Relaxed structures from a DFT study of the aqueous half-reaction [RuOF4(H2O)] + 2 e⁻ ⇌ [RuF4(OH)2]²⁻

They can include metastable forms and fragments. Learned potentials proposed many of the starting structures.

A dissolved species (4 F, 2 H, 2 O and 1 Ru atoms, charge -2, triplet), relaxed in B3LYP-D4 in a continuum of water:
9
pbc="F F F"
Ru 0.234 -0.044 -0.269
F 1.095 1.637 0.127
F 0.925 0.101 -2.157
F -0.507 -1.77 -0.719
F 1.919 -0.98 0.315
O -1.391 0.866 -0.847
O -0.473 -0.162 1.543
H 0.19 -0.606 2.097
H -1.992 0.957 -0.09

A dissolved species (4 F, 2 H, 2 O and 1 Ru atoms, charge -2, triplet), relaxed in B3LYP-D4 in a continuum of water:
9
pbc="F F F"
Ru 0.137 0.211 -0.328
F 1.012 1.956 -0.823
F -0.535 0.068 -2.162
F 1.764 -0.763 -0.908
F -1.545 1.139 0.157
O 0.847 0.464 1.441
O -0.677 -1.486 0.17
H 0.595 -0.274 2.02
H -1.597 -1.314 0.432

A dissolved species (4 F, 2 H, 2 O and 1 Ru atoms, charge -2, triplet), relaxed in B3LYP-D4 in a continuum of water:
9
pbc="F F F"
Ru -0.181 0.185 -0.123
F -2.008 0.879 -0.241
F -0.292 0.387 1.845
F 0.516 2.067 -0.321
F -0.18 -0.009 -2.097
O -0.807 -1.648 0.037
O 1.648 -0.396 -0.008
H 2.224 0.385 -0.073
H -0.921 -1.85 0.981

A dissolved species (4 F, 2 H, 2 O and 1 Ru atoms, charge -2, singlet), relaxed in B3LYP-D4 in a continuum of water:
9
pbc="F F F"
Ru -0.001 0.304 0.104
F 1.486 1.221 1.076
F 1.307 -0.726 -1.065
F 0.171 1.939 -1.032
F -1.364 1.261 1.281
O -1.387 -0.294 -1.005
O 0.087 -1.096 1.346
H -1.009 -0.837 -1.722
H 0.71 -1.772 1.018

A dissolved species (4 F, 2 H, 2 O and 1 Ru atoms, charge -2, singlet), relaxed in B3LYP-D4 in a continuum of water:
9
pbc="F F F"
Ru 0.004 0.192 -0.147
F -0.161 0.629 -2.09
F -1.996 0.413 0.171
F 2.003 -0.103 -0.404
F 0.216 2.177 -0.052
O 0.236 0.101 1.71
O -0.266 -1.616 -0.554
H 0.594 -2.021 -0.774
H -0.63 0.229 2.141

A dissolved species with 12 outer waters (4 F, 26 H, 14 O and 1 Ru atoms, charge -2, triplet), relaxed in B3LYP-D4 in a continuum of water:
45
pbc="F F F"
Ru -0.882 -0.551 -0.71
F -2.24 0.359 -1.673
F -1.14 -2.113 -1.945
F 0.428 -1.623 0.253
F -2.317 -1.325 0.5
O -0.657 0.946 0.523
O 0.517 0.227 -1.812
H 0.055 1.529 0.208
H 0.782 -0.396 -2.522
O -2.495 3.695 -1.823
H -2.451 4.662 -1.875
H -1.588 3.384 -2.07
O 2.698 1.07 -0.339
H 2.531 0.662 0.541
H 1.927 0.785 -0.887
O -4.395 0.393 1.017
H -3.691 -0.263 0.833
H -3.933 1.255 0.912
O -2.775 2.673 0.762
H -2.76 3.088 -0.131
H -2.005 2.056 0.732
O 2.156 -0.386 2.002
H 1.511 0.079 2.574
H 1.582 -0.945 1.442
O 0.008 2.791 -2.537
H 0.714 3.309 -2.122
H 0.197 1.852 -2.279
O -1.621 -1.724 3.073
H -1.153 -0.879 3.255
H -1.913 -1.622 2.139
O -0.199 0.67 3.147
H -0.433 0.836 2.193
H -0.444 1.475 3.626
O 0.348 -3.646 2.959
H -0.366 -2.963 3.019
H 0.175 -4.247 3.698
O 4.52 -0.758 -1.215
H 3.914 -0.024 -0.93
H 4.768 -0.539 -2.126
O 1.061 -2.064 -3.485
H 0.184 -2.218 -3.067
H 1.687 -2.364 -2.785
O 2.56 -2.729 -1.221
H 3.28 -2.055 -1.205
H 1.858 -2.359 -0.651

A dissolved species with 12 outer waters (4 F, 26 H, 14 O and 1 Ru atoms, charge -2, triplet), relaxed in B3LYP-D4 in a continuum of water:
45
pbc="F F F"
Ru -0.612 0.401 0.311
F -1.49 1.947 -0.443
F -1.437 -0.716 -1.138
F 0.134 -1.219 1.058
F -2.231 0.139 1.476
O 0.169 1.483 1.739
O 0.979 0.676 -0.764
H 0.779 2.145 1.351
H 0.992 0.107 -1.573
O 2.059 0.147 3.179
H 1.309 0.622 2.735
H 2.45 0.802 3.776
O 1.82 3.136 0.001
H 2.76 3.079 0.229
H 1.624 2.287 -0.464
O -2.954 3.557 1.29
H -2.498 3.327 2.129
H -2.484 3.015 0.627
O -5.098 -1.413 -3.614
H -5.544 -2.255 -3.783
H -4.669 -1.529 -2.729
O -1.463 2.681 3.515
H -0.83 2.228 2.896
H -0.943 3.38 3.938
O 1.197 -3.006 -0.747
H 0.788 -2.418 -0.079
H 2.163 -2.898 -0.601
O -4.779 0.048 0.802
H -5.256 -0.335 1.554
H -3.839 0.117 1.103
O 3.272 0.04 0.648
H 2.464 0.273 0.13
H 2.958 0.032 1.581
O -3.906 -1.719 -1.171
H -4.346 -1.159 -0.491
H -2.977 -1.386 -1.173
O 3.888 -2.307 -0.469
H 4.59 -2.773 0.008
H 3.719 -1.461 0.036
O 1.267 -1.15 -2.857
H 2.237 -1.146 -3.022
H 1.152 -1.873 -2.198
O 4.072 -1.268 -3.015
H 4.124 -1.707 -2.132
H 4.39 -1.931 -3.646
